Relaxed structures from a DFT study of the aqueous cleavage of the Ge-O bond of Ge(OGeH3)(OH)2-OGeH3 (a cluster model of GeO2) by H2O2 (keeping its O-O bond); 3 further explicit waters

They can include metastable forms and fragments. Learned potentials proposed many of the starting structures.

The reactants' complex (3 Ge, 16 H and 9 O atoms, singlet), relaxed in B3LYP-D4 in a continuum of water:
28
pbc="F F F"
O 2.912 0.921 -0.831
Ge 1.209 0.837 -0.331
O 0.617 2.428 0.147
O 0.314 0.272 -1.739
Ge 0.464 -1.317 -2.649
O 0.974 -0.294 1.027
Ge 2.231 -1.419 1.785
O -1.31 1.896 2.017
O -0.746 0.871 2.861
O -2.941 0.491 0.503
O -1.394 -1.792 0.687
O -2.18 1.408 -1.997
H 3.495 1.27 -0.137
H -0.099 2.339 0.829
H -0.876 -1.423 -3.382
H 1.662 -1.165 -3.598
H 0.674 -2.419 -1.601
H 1.452 -2.05 2.942
H 3.396 -0.533 2.239
H 2.628 -2.42 0.694
H -1.991 1.388 1.466
H -0.089 0.431 2.263
H -2.472 -0.377 0.531
H -2.743 0.845 -0.398
H -0.542 -1.311 0.767
H -1.309 -2.303 -0.132
H -2.075 2.372 -2.009
H -1.26 1.054 -1.952

The products' complex (3 Ge, 16 H and 9 O atoms, singlet), relaxed in B3LYP-D4 in a continuum of water:
28
pbc="F F F"
O -0.182 2.355 -0.088
Ge -1.063 0.844 -0.302
O -1.63 0.108 1.209
O -0.163 -0.375 -1.206
Ge 0.635 -0.222 -2.858
O 1.961 1.566 1.283
Ge 3.364 1.034 0.236
O -3.317 0.22 -1.613
O -2.551 1.379 -1.191
O 0.682 -0.61 2.433
O 0.989 -2.322 0.371
O -4.344 -0.319 0.83
H 0.658 2.161 0.425
H -0.872 -0.181 1.783
H 1.555 -1.445 -2.909
H 1.391 1.112 -2.875
H -0.501 -0.275 -3.889
H 3.607 2.245 -0.673
H 2.94 -0.217 -0.544
H 4.555 0.752 1.167
H -3.839 0.001 -0.79
H 0.87 -1.353 1.802
H 0.799 -0.964 3.327
H -4.635 -1.238 0.938
H 0.55 -1.682 -0.239
H 0.397 -3.089 0.401
H 1.573 0.809 1.784
H -3.428 -0.294 1.187

An intermediate (3 Ge, 16 H and 9 O atoms, singlet), relaxed in B3LYP-D4 in a continuum of water:
28
pbc="F F F"
O -0.77 -1.588 0.626
Ge -0.462 -0.269 -0.568
O -1.023 1.434 -0.319
O 1.146 0.189 0.452
Ge 2.851 0.416 -0.247
O 0.634 -0.609 -1.929
Ge 0.174 -0.783 -3.679
O -2.108 -0.59 -1.526
O -2.547 -1.965 -1.419
O -0.944 -1.169 3.324
O -0.825 2.901 1.991
O 0.807 0.895 2.895
H -1.525 -2.108 0.292
H -1.931 1.534 -0.65
H 3.622 0.935 0.975
H 2.734 1.453 -1.365
H 3.321 -0.963 -0.71
H 1.529 -0.988 -4.374
H -0.524 0.508 -4.135
H -0.733 -2.018 -3.829
H 1.036 0.464 1.435
H -2.155 -2.386 -2.207
H -0.904 -1.381 2.359
H -0.567 -1.943 3.769
H -0.888 2.427 1.127
H -0.37 3.733 1.792
H 0.187 0.187 3.198
H 0.236 1.684 2.726

An intermediate (3 Ge, 16 H and 9 O atoms, singlet), relaxed in B3LYP-D4 in a continuum of water:
28
pbc="F F F"
O 0.247 -1.917 0.667
Ge -0.281 -0.23 1.089
O -1.627 0.256 2.201
O 0.682 1.106 0.344
Ge 1.705 2.292 1.279
O -1.52 -0.283 -0.331
Ge -3.025 0.748 -0.437
O 0.824 -0.276 2.711
O 1.992 -1.122 2.576
O -0.567 -0.826 -2.518
O 0.557 -3.044 -1.756
O 1.286 0.967 -2.268
H 1.019 -2.117 1.23
H -1.317 0.31 3.118
H 2.966 1.571 1.788
H 0.858 2.87 2.422
H 2.055 3.351 0.221
H -2.673 2.167 0.031
H -4.11 0.092 0.428
H -3.38 0.706 -1.932
H -0.127 -1.726 -2.374
H 2.68 -0.51 2.254
H 0.181 -0.141 -2.573
H -1.028 -0.595 -1.538
H 0.447 -2.722 -0.822
H -0.007 -3.829 -1.83
H 1.083 1.822 -2.678
H 1.079 1.08 -1.299

An intermediate (3 Ge, 16 H and 9 O atoms, singlet), relaxed in B3LYP-D4 in a continuum of water:
28
pbc="F F F"
O -0.558 -1.856 0.618
Ge -0.201 -0.18 1.201
O -1.155 0.795 2.375
O 1.127 0.619 0.306
Ge 1.084 2.162 -0.664
O -1.552 0.463 -0.105
Ge -3.063 1.511 0.172
O 0.894 -0.797 2.64
O 1.551 -2.056 2.341
O -1.307 -0.354 -2.562
O 0.492 -2.273 -1.901
O 3.337 -0.899 0.656
H 0.019 -2.448 1.139
H -0.856 0.628 3.283
H 2.552 2.613 -0.661
H 0.162 3.153 0.06
H 0.588 1.831 -2.078
H -2.557 2.848 0.713
H -3.95 0.732 1.144
H -3.647 1.609 -1.242
H -0.903 0.361 -3.078
H 2.312 -1.768 1.766
H -0.599 -1.042 -2.47
H -1.45 0.146 -1.065
H 0.172 -2.169 -0.972
H 1.403 -1.941 -1.887
H 3.504 -1.413 -0.148
H 2.602 -0.277 0.42

A reactant or product on its own (2 Ge, 6 H and 5 O atoms, singlet), relaxed in B3LYP-D4 in a continuum of water:
13
pbc="F F F"
O 1.503 0.349 -1.788
O 0.261 -0.401 -1.812
Ge -0.914 0.401 -0.668
O -1.419 1.991 -1.249
O -2.386 -0.568 -0.811
O -0.206 0.529 0.927
Ge 0.859 -0.644 1.853
H 2.053 -0.183 -1.181
H -0.779 2.689 -1.031
H -2.278 -1.468 -0.46
H -0.049 -1.785 2.333
H 1.953 -1.129 0.89
H 1.403 0.218 2.997
